Relaxed structures from a DFT study of interstitial Ru in GaAl7N8 (Cm)

They can include metastable forms and reference structures, such as a clean host or a free molecule. Learned potentials proposed many of the starting structures, and made any amorphous part.

A periodic cell (Al56Ga8N64Ru, charge +1, atomic moments summing to 0.9 μB), relaxed in r2SCAN:
129
Lattice="-10.0192 -6.2314 0.0014 10.0192 -6.2314 -0.0014 -0.0004 -6.2314 10.7936" pbc="T T T"
Al 5.018 -6.226 0
N 8.062 -6.231 -0.001
N -1.91 -3.094 0.004
N 3.035 -3.125 0.002
Al -2.504 -10.908 0.907
N 0.628 -10.906 0.922
Al 2.526 -10.922 0.905
N 0.706 -7.947 0.887
Al -7.509 -7.786 0.911
N -4.411 -7.765 0.923
Al -2.549 -7.845 0.867
Al 2.574 -7.823 0.893
N 5.611 -7.752 0.929
Al 7.509 -7.777 0.915
N -4.402 -4.703 0.934
Al 2.502 -4.679 0.917
N 5.618 -4.704 0.927
Al -2.542 -4.611 0.91
N 0.582 -4.639 0.948
N 0.613 -1.6 0.93
Ru -0.841 -6.2 1.785
Al 0.001 -13.969 2.705
Al -5.011 -10.897 2.706
N -1.889 -10.89 2.699
Al 0.012 -10.939 2.697
N 3.136 -10.912 2.697
Al 5.027 -10.889 2.712
Al 0.133 -7.991 2.74
N -6.886 -7.768 2.698
Al -4.996 -7.779 2.706
N -1.892 -7.839 2.718
N 3.1 -7.786 2.706
Al 5.004 -7.767 2.71
N 8.12 -7.747 2.708
N 3.099 -4.661 2.707
N -1.933 -4.514 2.796
Al 0.064 -4.437 2.828
N 0.611 -12.453 3.606
Al 2.513 -12.456 3.595
Al -2.493 -12.432 3.606
N 0.691 -9.451 3.617
Al -2.519 -9.359 3.607
Al 2.58 -9.372 3.617
Al -7.442 -9.307 3.619
N -4.418 -9.342 3.603
N 5.575 -9.313 3.618
Al 7.468 -9.248 3.647
N -4.385 -6.22 3.566
N 0.557 -6.223 3.571
Al 2.497 -6.223 3.582
N 5.63 -6.215 3.564
N 0.693 -2.98 3.636
Al -2.524 -6.188 3.651
Ga -0.008 -15.548 5.436
Ga -5.023 -12.452 5.398
Al 0.015 -12.454 5.398
N 3.065 -12.455 5.397
Ga 5.013 -12.452 5.409
N -1.894 -12.45 5.402
Ga -0.002 -9.358 5.423
N -6.887 -9.343 5.413
Al -4.989 -9.343 5.411
N -1.951 -9.344 5.399
N 3.119 -9.341 5.416
Al 5.014 -9.329 5.42
N 8.063 -9.311 5.427
N -1.904 -6.219 5.417
Al -0.011 -6.231 5.403
N 3.035 -6.228 5.384
Al -2.506 -13.988 6.321
N 0.638 -13.974 6.314
Al 2.529 -14.019 6.3
Al -7.508 -10.897 6.302
N -4.389 -10.872 6.324
Al -2.5 -10.904 6.305
N 0.63 -10.935 6.318
Al 2.521 -10.896 6.305
N 5.634 -10.859 6.322
Al 7.522 -10.888 6.31
N -4.38 -7.813 6.319
Al -2.493 -7.782 6.308
N 0.614 -7.754 6.314
Al 2.509 -7.787 6.307
N 5.623 -7.8 6.329
N 0.614 -4.702 6.306
Al -5.01 -14.015 8.105
N -1.882 -14.01 8.102
Al 0.011 -14.046 8.056
N 3.144 -14.037 8.087
N -6.903 -10.906 8.092
Al -5.005 -10.903 8.097
N -1.884 -10.904 8.094
Al 0.007 -10.887 8.071
N 3.137 -10.887 8.091
Al 5.031 -10.89 8.099
N 8.126 -10.908 8.098
Al -4.982 -7.796 8.096
N -1.892 -7.781 8.099
Al 0.006 -7.787 8.097
N 3.112 -7.792 8.1
Al 0.006 -4.685 8.088
N 0.703 -12.469 8.827
Al -2.481 -15.577 8.988
N 0.604 -15.587 8.972
Al 2.513 -15.584 8.98
Al -7.493 -12.463 8.994
N -4.413 -12.458 8.993
Al -2.513 -12.454 8.973
Al 2.601 -12.463 8.951
N 5.602 -12.459 8.994
Al 7.51 -12.461 8.992
N -4.367 -9.351 8.953
N 0.594 -9.351 8.995
Al -2.477 -9.343 8.991
Al 2.5 -9.346 8.988
N 5.643 -9.336 8.963
N 0.629 -6.234 8.953
Ga 0.198 -12.574 10.574
N -1.99 -12.47 10.748
N -1.892 -15.599 10.786
Al 0.013 -15.643 10.765
N 3.084 -15.607 10.775
N -6.904 -12.473 10.793
Al -4.998 -12.461 10.793
N 3.094 -12.464 10.788
Ga 4.989 -9.355 10.789
Ga -4.997 -9.349 10.782
Al -0.013 -9.343 10.79
Ga -0.003 -6.249 10.786

A periodic cell (Al56Ga8N64Ru, charge +1, atomic moments summing to 0.9 μB), relaxed in r2SCAN:
129
Lattice="-10.0192 -6.2314 0.0014 10.0192 -6.2314 -0.0014 -0.0004 -6.2314 10.7936" pbc="T T T"
Ga 0.001 -12.461 0.026
N -1.885 -9.35 0
N -6.889 -6.24 0.012
Al -4.986 -6.233 0.002
N 8.074 -6.231 0.001
N -1.888 -3.12 0.005
Al 0.011 -3.123 0.025
N 3.073 -3.11 0.007
Al 2.52 -7.787 0.84
Al -2.483 -10.902 0.9
N 0.629 -10.872 0.928
Al 2.518 -10.93 0.869
Al -7.499 -7.787 0.914
N -4.382 -7.76 0.922
Al -2.495 -7.796 0.894
N 0.631 -7.82 0.891
N 5.654 -7.759 0.887
Al 7.537 -7.795 0.896
N -4.366 -4.707 0.907
Al -2.48 -4.673 0.9
Al 2.522 -4.663 0.869
N 5.65 -4.708 0.903
N 0.632 -4.648 0.928
N 0.624 -1.594 0.936
N 3.182 -11.011 2.635
Al -0.031 -7.799 2.628
N 3.188 -7.788 2.588
N 3.181 -4.585 2.638
Al -4.945 -10.878 2.678
N -1.899 -10.908 2.702
Al -0.004 -10.933 2.692
N -6.89 -7.789 2.702
Al -4.991 -7.79 2.699
N -1.898 -7.797 2.694
Al 5.067 -7.789 2.659
N 8.118 -7.796 2.701
Al -4.945 -4.71 2.679
N -1.895 -4.67 2.703
Al 0 -4.654 2.693
Al 0.002 -1.564 2.705
Al 2.655 -9.484 3.425
Al 2.63 -6.099 3.437
N 0.64 -9.4 3.492
N 5.627 -6.227 3.55
Al -2.487 -12.466 3.597
N 0.596 -12.473 3.6
Al 2.499 -12.494 3.588
N 5.592 -9.355 3.585
Al 7.508 -9.35 3.592
Al -7.493 -9.322 3.594
N -4.395 -9.34 3.603
Al -2.499 -9.349 3.594
N -4.359 -6.246 3.565
Al -2.471 -6.236 3.599
N 0.597 -6.191 3.559
N 0.631 -3.114 3.563
Ru 1.651 -7.804 4.523
N -1.911 -12.466 5.399
Al -0.003 -12.469 5.398
N 3.05 -12.46 5.387
N -6.913 -9.353 5.393
Al -5.005 -9.345 5.396
N -1.968 -9.346 5.405
N 3.069 -9.33 5.392
Al 5.01 -9.334 5.388
N 8.053 -9.347 5.392
Ga 10.008 -9.341 5.394
Ga -5.013 -6.235 5.391
N -1.916 -6.234 5.41
N 3.012 -6.246 5.391
Ga 5.007 -6.245 5.386
Ga -0.05 -9.371 5.464
Al -0.04 -6.209 5.461
Al -2.504 -14.02 6.306
N 0.615 -13.988 6.316
Al 2.508 -14.024 6.297
Al -7.535 -10.891 6.304
N -4.414 -10.884 6.31
Al -2.517 -10.92 6.308
N 0.604 -10.947 6.33
Al 2.489 -10.91 6.299
N 5.603 -10.863 6.308
Al 7.502 -10.9 6.305
N -4.397 -7.822 6.32
Al -2.507 -7.786 6.327
N 5.609 -7.822 6.329
N 0.601 -4.691 6.331
N 0.585 -7.73 6.513
Al 2.566 -7.778 6.567
Al -0.001 -17.142 8.113
Al -4.948 -14.023 8.139
N -1.896 -14.017 8.096
Al 0.006 -14.02 8.095
N 3.111 -14.026 8.086
N -6.911 -10.916 8.089
Al -5.01 -10.91 8.096
N -1.899 -10.905 8.094
Al -0.001 -10.906 8.114
N 3.109 -10.889 8.086
Al 5.011 -10.899 8.094
N 8.12 -10.917 8.092
Al -5.008 -7.793 8.096
N -1.925 -7.788 8.129
Al -0.039 -7.787 8.218
N 3.183 -7.795 8.242
N 0.632 -12.463 8.948
N -4.388 -9.355 8.946
Al -2.469 -15.585 8.993
N 0.598 -15.58 8.987
Al 2.5 -15.583 8.971
N -4.393 -12.452 9
Al -2.496 -12.459 8.992
Al 2.527 -12.46 8.974
N 5.599 -12.459 8.979
Al 7.498 -12.457 9
Al -7.496 -12.445 9.039
Al -2.498 -9.357 9.005
N 0.599 -9.362 9.031
Al 2.498 -9.368 9.032
N 5.66 -9.361 8.961
N 0.632 -6.218 9
Ga -4.997 -15.58 10.791
Al 0.018 -15.585 10.784
N 3.061 -15.596 10.768
N -1.942 -12.466 10.791
Ga 0.007 -12.458 10.779
N 3.119 -12.451 10.77
Al 5.027 -12.461 10.778
Ga -5.003 -9.353 10.781

A periodic cell (Al28Ga4N32Ru, charge +3, atomic moments summing to 0.9 μB), relaxed in r2SCAN:
65
Lattice="-5.0094 -6.2314 -5.3961 5.0094 -6.2314 5.3961 -5.0098 -6.2314 5.3975" pbc="T T T"
Al -5.153 -7.704 -2.669
N -4.602 -9.347 -1.907
N -4.421 -6.237 -1.808
Al -2.534 -6.214 -1.798
Al -1.663 -9.346 -1.645
N -6.868 -12.359 -0.065
Al -0.067 -3.115 -0.065
N -1.957 -12.453 0.002
Al -4.97 -12.415 -0.024
Ga -0.024 -12.426 -0.005
N -6.999 -9.346 -0.023
Ga -5.021 -9.346 0.003
Al -4.97 -6.278 -0.024
Ga -0.025 -6.267 -0.005
N -1.957 -6.24 0.002
N -1.935 -3.115 -0.014
N -1.8 -9.346 0.138
Al 0.11 -9.347 0.164
Al -7.493 -10.884 0.916
N -4.384 -10.913 0.917
Al -2.499 -10.899 0.94
N -4.385 -7.779 0.917
Al -2.499 -7.794 0.94
Al -2.534 -4.67 0.864
N 0.621 -4.621 0.947
N 0.621 -1.61 0.948
N 0.646 -10.914 0.964
N 0.646 -7.779 0.964
Ru 1.746 -3.115 1.992
Al -4.933 -13.941 2.647
N -6.89 -14.004 2.675
N -2.013 -14.023 2.672
N -6.909 -10.911 2.7
Al -5.019 -10.886 2.693
N -1.905 -10.903 2.737
Al -0.008 -10.904 2.73
Al -5.02 -7.807 2.693
N -1.905 -7.79 2.737
Al -0.009 -7.789 2.73
Al -0.144 -4.758 2.727
N -2.013 -4.67 2.671
N -4.602 -15.578 3.62
Al -2.557 -15.578 3.589
Al -2.521 -12.46 3.572
N -4.404 -12.434 3.575
N -4.427 -9.347 3.594
Al -2.542 -9.346 3.593
N 0.601 -9.346 3.567
Al 2.5 -9.346 3.579
N -4.404 -6.259 3.574
Al -2.521 -6.233 3.572
N 0.589 -6.224 3.588
Al 2.476 -6.247 3.598
N -1.859 -12.566 5.331
Ga -0.001 -9.347 5.391
N -2.009 -9.347 5.469
Al -2.405 -11.099 6.184
Al -2.404 -7.593 6.184
Al -2.484 -14.04 6.313
N 0.585 -10.952 6.276
Al 2.476 -7.792 6.26
N 0.585 -7.741 6.276
Al 0.076 -10.983 8.044
N -1.9 -14.013 8.097
N -1.881 -10.92 8.071

A periodic cell (Al28Ga4N32Ru, charge +3, atomic moments summing to 0.9 μB), relaxed in r2SCAN:
65
Lattice="-5.0094 -6.2314 -5.3961 5.0094 -6.2314 5.3961 -5.0098 -6.2314 5.3975" pbc="T T T"
Al -5.025 -7.78 -2.711
N -4.373 -9.391 -1.869
Al -2.378 -9.153 -1.929
N -4.411 -6.242 -1.816
Al -2.515 -6.186 -1.829
Al -2.49 -3.108 -1.823
Ru -3.282 -11.065 -1.01
N -1.943 -12.446 0.007
N -1.95 -9.414 -0.049
N -7.008 -9.337 -0.034
Ga -5.104 -9.281 -0.007
N -1.958 -6.234 -0.039
N -1.909 -3.107 -0.03
Ga -9.931 -12.451 0.095
Al -2.536 -4.667 0.836
N -4.387 -10.953 0.857
Al -7.539 -10.878 0.899
N 0.588 -10.843 0.938
N -4.371 -7.762 0.859
Al -2.502 -7.781 0.866
N 0.572 -7.81 0.914
N 0.583 -4.643 0.884
N 0.591 -1.612 0.914
Al -2.398 -10.909 1.115
N -6.868 -13.903 2.625
Al -4.915 -7.918 2.606
Al -0.152 -4.659 2.57
Al -4.975 -13.971 2.676
N -1.903 -14.021 2.682
N -6.902 -10.891 2.668
Al -5.012 -10.924 2.7
Al 0.04 -10.884 2.742
N -1.948 -7.786 2.684
Al -0.025 -7.777 2.689
N -2.021 -4.657 2.659
N -1.844 -10.897 2.813
N -4.359 -12.45 3.538
N -4.591 -6.242 3.53
Al -2.548 -15.552 3.57
N -4.449 -15.537 3.588
Al -2.477 -12.479 3.629
N -4.38 -9.387 3.573
Al -2.496 -9.339 3.634
N 0.63 -9.306 3.55
Al -2.561 -6.226 3.555
N 0.403 -6.158 3.61
Al -5.001 -15.571 5.387
Ga -5.025 -12.461 5.356
N -1.911 -12.471 5.419
Al -0.01 -12.459 5.376
Al -5.022 -9.357 5.357
N -1.968 -9.339 5.422
Ga -0.022 -9.336 5.369
Al -0.146 -6.31 5.43
N -2.02 -6.216 5.366
Al -2.542 -14.013 6.287
Al -2.545 -10.917 6.272
N 0.59 -10.927 6.269
Al -2.536 -7.781 6.271
N 0.599 -7.759 6.297
Al 2.479 -7.815 6.282
N -1.81 -14.114 8.014
Al 0.074 -10.811 8.029
N -1.892 -10.872 8.088
Al -1.658 -12.579 8.912

A periodic cell (Al28Ga4N32Ru, charge +4, net moment 2 μB), relaxed in HSE06:
65
Lattice="-5.0094 -6.2314 -5.3961 5.0094 -6.2314 5.3961 -5.0098 -6.2314 5.3975" pbc="T T T"
Al -4.865 -7.593 -2.565
N -4.465 -9.348 -1.944
Al -2.501 -9.348 -1.8
Al -2.474 -6.179 -1.779
Al -2.492 -3.116 -1.825
N -4.369 -6.119 -1.719
Al -5.049 -12.46 0.029
N -6.94 -12.44 -0.009
Ga -0.024 -12.441 -0.011
N -6.974 -9.348 0.007
Ga -5.048 -9.348 0.004
N -1.929 -9.348 -0.014
Al -0.018 -9.348 0.022
Ga -0.024 -6.254 -0.011
N -1.953 -6.227 0.005
N -2.038 -3.116 0.113
Al -7.523 -10.89 0.921
N -4.403 -10.938 0.879
Al -2.511 -10.896 0.873
N 0.612 -10.885 0.921
N -4.403 -7.758 0.879
Al -2.511 -7.8 0.873
N 0.612 -7.811 0.921
Al -2.681 -4.814 0.908
N 0.583 -4.619 0.958
N 0.583 -1.614 0.958
Ru -0.815 -3.116 1.553
N -1.851 -14.078 2.654
N -6.954 -13.999 2.738
N -6.887 -10.888 2.714
Al -4.993 -10.908 2.667
N -1.862 -10.943 2.656
Al 0.023 -10.881 2.691
Al -4.993 -7.788 2.667
N -1.862 -7.752 2.656
Al 0.023 -7.815 2.691
N -1.851 -4.617 2.654
Al -5.053 -14.021 2.757
Al 0.144 -4.871 2.831
Al -2.4 -9.348 3.409
N -4.309 -9.348 3.46
N -4.451 -15.579 3.614
N -4.379 -12.461 3.559
Al -2.496 -12.437 3.597
N 0.609 -9.348 3.594
Al -2.496 -6.258 3.596
Al 2.535 -6.285 3.617
N -4.379 -6.235 3.559
Al -2.59 -15.579 3.673
N 0.64 -6.345 3.677
Al -4.118 -9.348 5.231
N -1.931 -12.487 5.388
Al -0.04 -12.467 5.425
N -2.138 -9.348 5.364
Ga -0.049 -9.348 5.39
N 3.057 -6.237 5.401
Al -2.513 -14.037 6.317
Al 2.328 -7.65 6.304
Al -2.425 -10.98 6.353
N 0.487 -10.926 6.352
N 0.487 -7.77 6.352
Al -2.425 -7.715 6.353
N -1.878 -14.039 8.11
N -1.945 -10.928 8.135
Al -0.044 -10.906 8.153

A periodic cell (Al28Ga4N32Ru, charge +3, net moment 1 μB), relaxed in HSE06:
65
Lattice="-5.0094 -6.2314 -5.3961 5.0094 -6.2314 5.3961 -5.0098 -6.2314 5.3975" pbc="T T T"
Al -4.886 -7.592 -2.579
N -4.453 -9.348 -1.928
Al -2.498 -9.348 -1.802
Al -2.473 -6.182 -1.779
Al -2.483 -3.116 -1.781
N -4.37 -6.123 -1.725
Al -5.044 -12.463 0.028
N -1.954 -12.467 0.007
N -6.937 -12.439 -0.01
N -6.974 -9.348 0.006
Ga -5.045 -9.348 0.001
N -1.931 -9.348 -0.011
Al -0.02 -9.348 0.019
N -1.954 -6.228 0.007
Ga -0.023 -6.247 -0.012
N -2.072 -3.116 0.099
Al -7.522 -10.891 0.921
N -4.403 -10.937 0.881
Al -2.511 -10.902 0.878
N 0.61 -10.882 0.919
N -4.404 -7.759 0.882
Al -2.511 -7.794 0.878
N 0.61 -7.814 0.919
Al -2.648 -4.759 0.876
N 0.606 -4.645 0.951
N 0.606 -1.588 0.951
Ru -0.77 -3.117 1.633
N -1.877 -14.059 2.667
N -6.944 -14 2.737
Al -5.043 -14.019 2.746
N -6.892 -10.886 2.712
Al -4.999 -10.908 2.668
N -1.865 -10.94 2.661
Al 0.022 -10.879 2.69
Al -4.999 -7.788 2.668
N -1.865 -7.756 2.661
Al 0.022 -7.817 2.69
N -1.877 -4.636 2.667
Al 0.124 -4.872 2.817
Al -2.406 -9.348 3.426
N -4.315 -9.348 3.461
N -4.452 -15.579 3.613
N -4.382 -12.458 3.557
Al -2.497 -12.451 3.588
N 0.604 -9.348 3.588
Al 2.536 -6.282 3.617
N -4.382 -6.238 3.557
Al -2.497 -6.245 3.588
Al -2.587 -15.579 3.664
N 0.64 -6.341 3.671
Al -4.171 -9.348 5.242
N -1.928 -12.488 5.386
Al -0.034 -12.464 5.424
N -2.143 -9.348 5.367
Ga -0.041 -9.348 5.393
Ga 4.987 -6.217 5.384
Al -2.513 -14.036 6.317
N 0.496 -10.93 6.347
N 0.496 -7.765 6.347
Al 2.361 -7.705 6.273
Al -2.436 -10.981 6.35
Al -2.436 -7.715 6.35
N -1.883 -14.041 8.108
N -1.935 -10.927 8.133
Al -0.034 -10.909 8.142

A periodic cell (Al28Ga4N32Ru, charge +2), relaxed in HSE06:
65
Lattice="-5.0094 -6.2314 -5.3961 5.0094 -6.2314 5.3961 -5.0098 -6.2314 5.3975" pbc="T T T"
Al -4.864 -7.569 -2.562
N -4.415 -9.346 -1.868
Al -2.473 -9.347 -1.803
Al -2.444 -6.189 -1.788
Al -2.465 -3.115 -1.822
N -4.34 -6.099 -1.723
Al -5.015 -12.499 0.037
N -1.932 -12.46 0.006
Ga -0.003 -12.449 -0.003
N -6.963 -9.347 0.017
Ga -5.03 -9.347 0.007
N -1.908 -9.346 -0.006
Al 0 -9.347 0.017
N -1.931 -6.233 0.006
Ga -0.002 -6.244 -0.003
N -1.872 -3.115 -0.012
Al -7.502 -10.911 0.912
N -4.384 -10.949 0.87
Al -2.49 -10.899 0.892
N 0.626 -10.879 0.922
Al -2.49 -7.794 0.892
N 0.626 -7.814 0.922
N -4.384 -7.744 0.87
Al -2.548 -4.72 0.883
N 0.589 -4.618 0.935
N 0.589 -1.612 0.935
Ru -0.716 -3.115 1.798
Al -4.978 -10.927 2.638
Al -4.979 -7.766 2.638
N -6.93 -14.006 2.711
Al -5.016 -14.022 2.724
N -1.865 -14.015 2.717
N -6.867 -10.896 2.694
N -1.866 -10.914 2.683
Al 0.025 -10.863 2.696
N -1.866 -7.779 2.683
Al 0.025 -7.83 2.696
N -1.864 -4.678 2.717
Al 0.143 -4.894 2.835
N -4.331 -9.347 3.435
Al -2.439 -9.347 3.54
N -4.433 -15.578 3.614
N -4.373 -12.458 3.56
Al -2.481 -12.442 3.602
N 0.65 -9.346 3.577
Al -2.481 -6.251 3.601
Al 2.565 -6.272 3.608
N -4.373 -6.236 3.56
Al -2.564 -15.578 3.664
N 0.669 -6.362 3.674
Al -4.849 -9.347 5.136
N -1.911 -12.451 5.402
Al -0.005 -12.425 5.433
N -1.974 -9.347 5.377
Ga -0.006 -9.347 5.397
N -1.911 -6.242 5.402
Al -2.493 -14.013 6.309
Al -2.485 -10.898 6.307
N 0.599 -10.915 6.349
Al -2.485 -7.795 6.307
N 0.599 -7.778 6.349
Al 2.461 -7.741 6.279
N -1.857 -14.028 8.091
N -1.92 -10.919 8.107
Al -0.007 -10.903 8.121

A periodic cell (Al28Ga4N32Ru, charge +1, net moment 1 μB), relaxed in HSE06:
65
Lattice="-5.0094 -6.2314 -5.3961 5.0094 -6.2314 5.3961 -5.0098 -6.2314 5.3975" pbc="T T T"
Al -4.856 -7.651 -2.531
Al -2.424 -9.346 -1.762
Al -2.446 -6.195 -1.795
N -4.305 -9.347 -1.744
N -4.343 -6.127 -1.735
N -1.932 -3.115 -0.17
N -1.933 -12.462 0.002
Ga -0.001 -12.462 0.008
N -6.951 -9.346 0.019
Ga -5.003 -9.347 0.043
N -1.869 -9.346 0.033
Al 0.022 -9.347 0.028
N -1.933 -6.231 0.002
Ga -0.001 -6.231 0.008
N -4.378 -10.963 0.895
Al -7.496 -10.924 0.892
Al -2.485 -10.906 0.9
N 0.635 -10.886 0.919
Al -2.485 -7.787 0.9
N 0.635 -7.807 0.919
N -4.378 -7.73 0.895
Al -2.531 -4.687 0.859
N 0.582 -4.617 0.936
N 0.582 -1.613 0.936
Ru -0.829 -3.115 1.78
N -6.909 -14.011 2.712
Al -4.999 -14.019 2.72
N -6.875 -10.911 2.663
Al -4.986 -10.928 2.651
N -1.873 -10.913 2.689
Al 0.014 -10.887 2.687
Al -4.986 -7.765 2.651
N -1.873 -7.78 2.688
Al 0.014 -7.806 2.687
N -1.886 -13.985 2.752
N -1.886 -4.708 2.752
Al 0.153 -4.811 2.865
N -4.337 -9.347 3.448
N 0.61 -9.346 3.537
Al 2.501 -9.347 3.493
N -4.428 -15.578 3.618
N -4.382 -12.453 3.568
Al -2.487 -12.44 3.603
Al -2.445 -9.347 3.55
Al -2.487 -6.253 3.603
Al 2.563 -6.266 3.601
N -4.382 -6.24 3.568
Al -2.55 -15.578 3.658
N 0.666 -6.335 3.661
Al -4.925 -9.346 5.14
N -1.904 -12.435 5.402
Al 0.003 -12.424 5.429
N -1.963 -9.346 5.38
Ga 0.003 -9.347 5.379
N -1.904 -6.258 5.402
Al 0.003 -6.27 5.429
Al -2.486 -14 6.288
Al -2.497 -10.888 6.312
N 0.611 -10.91 6.34
Al -2.497 -7.805 6.312
N 0.611 -7.783 6.34
Al 2.478 -7.774 6.255
N -1.866 -14.013 8.059
N -1.9 -10.914 8.108
Al 0.01 -10.905 8.116

A periodic cell (Al28Ga4N32Ru, net moment 2 μB), relaxed in HSE06:
65
Lattice="-5.0094 -6.2314 -5.3961 5.0094 -6.2314 5.3961 -5.0098 -6.2314 5.3975" pbc="T T T"
Al -4.961 -7.793 -2.672
Al -2.342 -3.173 -1.91
Al -2.474 -9.352 -1.796
N -4.364 -9.347 -1.833
N -4.399 -6.227 -1.802
Al -2.5 -6.229 -1.807
N -6.937 -12.46 0.005
N -1.894 -12.434 -0.003
N -6.967 -9.352 0.005
Ga -5.019 -9.328 -0.014
N -1.883 -9.34 -0.002
Al -5.008 -6.268 -0.005
N -1.972 -6.221 -0.004
Ga -0.032 -6.197 -0.002
N -1.871 -3.13 0.011
Al -5.068 -12.367 0.072
N 0.608 -7.784 0.846
Al -7.524 -10.905 0.903
N -4.374 -10.864 0.91
Al -2.487 -10.893 0.891
N 0.621 -10.906 0.86
N -4.383 -7.767 0.892
Al -2.51 -7.793 0.872
Al -2.506 -4.658 0.901
N 0.575 -4.642 0.942
N 0.611 -1.587 0.932
N -4.268 -13.711 1.163
Al 0.008 -10.948 2.626
Al -0.064 -7.804 2.571
N -6.904 -14.022 2.712
N -6.828 -10.974 2.659
Al -4.949 -10.92 2.689
N -1.897 -10.908 2.697
Al -4.963 -7.781 2.67
N -1.933 -7.8 2.672
N -1.916 -4.66 2.705
Al -0.022 -4.642 2.704
Al -4.999 -13.98 2.783
N -1.828 -14.024 2.784
N 0.768 -9.41 3.168
N -4.41 -15.582 3.597
Al -2.512 -15.577 3.607
Al -2.481 -12.457 3.618
N -4.363 -12.427 3.619
Al -2.525 -9.354 3.574
N -4.421 -9.342 3.588
N -4.356 -6.25 3.553
Al -2.473 -6.234 3.588
N 0.596 -6.169 3.551
Al 2.55 -6.213 3.576
Ru 1.067 -8.048 4.636
Al -4.991 -15.584 5.392
N -1.898 -12.457 5.411
N -2.102 -9.399 5.425
Al -4.98 -9.348 5.401
Ga -4.977 -6.247 5.367
Ga -0.247 -9.579 5.537
Al -2.508 -14.018 6.293
Al -2.576 -10.963 6.342
Al -2.511 -7.778 6.319
N 0.605 -11.023 6.368
Al 2.638 -7.737 6.413
N -1.828 -13.996 8.048
N -1.876 -10.898 8.095
Al 0.018 -10.927 8.138

A periodic cell (Al28Ga4N32Ru, charge -1, net moment 1 μB), relaxed in HSE06:
65
Lattice="-5.0094 -6.2314 -5.3961 5.0094 -6.2314 5.3961 -5.0098 -6.2314 5.3975" pbc="T T T"
Al -5.021 -7.779 -2.684
Al -2.346 -3.138 -1.934
Al -2.507 -9.356 -1.785
N -4.401 -9.329 -1.836
N -4.434 -6.211 -1.8
Al -2.532 -6.21 -1.805
N -6.948 -12.455 0.017
Al -5.063 -12.415 0.048
N -1.915 -12.42 0.03
Al 0.008 -9.353 0.015
N -6.988 -9.344 0
Ga -5.04 -9.345 -0.012
N -1.901 -9.334 0.006
N -2.001 -6.207 -0.008
Ga -0.058 -6.167 -0.037
N -1.855 -3.144 0
N 0.599 -10.937 0.827
N 0.585 -7.739 0.79
Al -7.55 -10.894 0.917
N -4.377 -10.899 0.904
Al -2.487 -10.883 0.909
N -4.401 -7.771 0.877
Al -2.535 -7.783 0.863
Al -2.528 -4.644 0.904
N 0.558 -4.645 0.947
N 0.597 -1.588 0.946
Al -0.09 -7.774 2.512
Al 0.008 -10.916 2.617
N -6.938 -14.015 2.745
N -1.896 -14.018 2.721
N -6.821 -10.973 2.664
Al -4.953 -10.912 2.682
N -1.897 -10.886 2.715
Al -4.95 -7.78 2.669
N -1.965 -7.782 2.654
N -1.934 -4.651 2.71
Al -0.043 -4.64 2.71
Al -5.033 -13.989 2.791
N 0.867 -9.379 2.895
N -4.438 -15.587 3.613
Al -2.54 -15.565 3.596
Al -2.488 -12.454 3.605
N -4.371 -12.426 3.587
N -4.402 -9.343 3.591
Al -2.489 -9.335 3.617
N -4.358 -6.267 3.578
Al 2.489 -6.261 3.635
Al -2.479 -6.226 3.601
N 0.564 -6.149 3.565
Ru 0.912 -8.173 4.489
N -1.92 -12.455 5.407
Al -0.023 -12.478 5.4
Al -4.98 -9.345 5.406
Ga -5.011 -6.272 5.377
N -2.14 -9.391 5.493
Ga -0.269 -9.517 5.742
Al -2.531 -14.018 6.31
Al -2.534 -7.761 6.346
Al 2.513 -7.767 6.299
Al -2.595 -10.974 6.369
N 0.587 -11.046 6.439
N 0.6 -7.632 6.509
N -1.798 -13.966 8.042
N -1.91 -10.919 8.134
Al -0.014 -10.955 8.191

A periodic cell (Al28Ga4N32Ru, charge -2), relaxed in HSE06:
65
Lattice="-5.0094 -6.2314 -5.3961 5.0094 -6.2314 5.3961 -5.0098 -6.2314 5.3975" pbc="T T T"
Al -5.021 -7.767 -2.695
Al -2.454 -3.063 -1.852
Al -2.502 -9.36 -1.782
N -4.398 -9.313 -1.84
N -4.436 -6.195 -1.794
Al -2.533 -6.193 -1.805
N -6.948 -12.431 0.031
Al -5.057 -12.403 0.032
N -1.922 -12.437 0.032
Ga -5.048 -9.356 -0.021
N -6.996 -9.343 -0.005
N -1.898 -9.341 0.012
Al 0.014 -9.346 0.031
Al -5.031 -6.299 0.013
N -1.999 -6.206 -0.011
N -1.794 -3.157 0.033
Ga -0.004 -0.059 0.003
N 0.583 -7.698 0.734
N 0.591 -10.945 0.829
Al -7.561 -10.877 0.942
N -4.382 -10.891 0.903
Al -2.488 -10.896 0.911
N -4.392 -7.807 0.875
Al -2.531 -7.786 0.86
Al -2.523 -4.647 0.909
N 0.575 -4.636 0.938
N 0.643 -1.589 0.955
Al -0.083 -7.703 2.462
Al 0.015 -10.874 2.629
N -1.966 -7.759 2.646
N -1.9 -14.017 2.706
N -6.855 -10.921 2.701
Al -4.977 -10.885 2.683
N -1.889 -10.883 2.714
Al -4.939 -7.788 2.674
N -1.927 -4.645 2.716
Al -0.036 -4.618 2.693
N -6.935 -14.008 2.763
Al -5.032 -13.99 2.783
N 0.828 -9.291 2.786
N 0.578 -6.118 3.511
N -4.441 -15.593 3.618
Al -2.543 -15.558 3.589
Al -2.49 -12.453 3.592
N -4.375 -12.407 3.565
N -4.368 -9.338 3.592
Al -2.454 -9.325 3.624
N -4.353 -6.287 3.613
Al 2.465 -6.317 3.641
Al -2.477 -6.217 3.615
Ru 0.74 -8.159 4.515
Ga -5.07 -12.363 5.331
N -1.915 -12.467 5.401
Al -4.943 -9.337 5.406
N -2.108 -9.42 5.506
Ga -0.199 -9.727 5.66
Al -2.542 -14.029 6.32
Al -2.474 -7.775 6.345
Al 2.458 -7.802 6.251
Al -2.585 -10.987 6.385
N 0.609 -11.175 6.519
N 0.586 -7.597 6.519
N -1.777 -13.969 8.031
Al -0.024 -10.981 8.232
N -1.911 -10.933 8.153
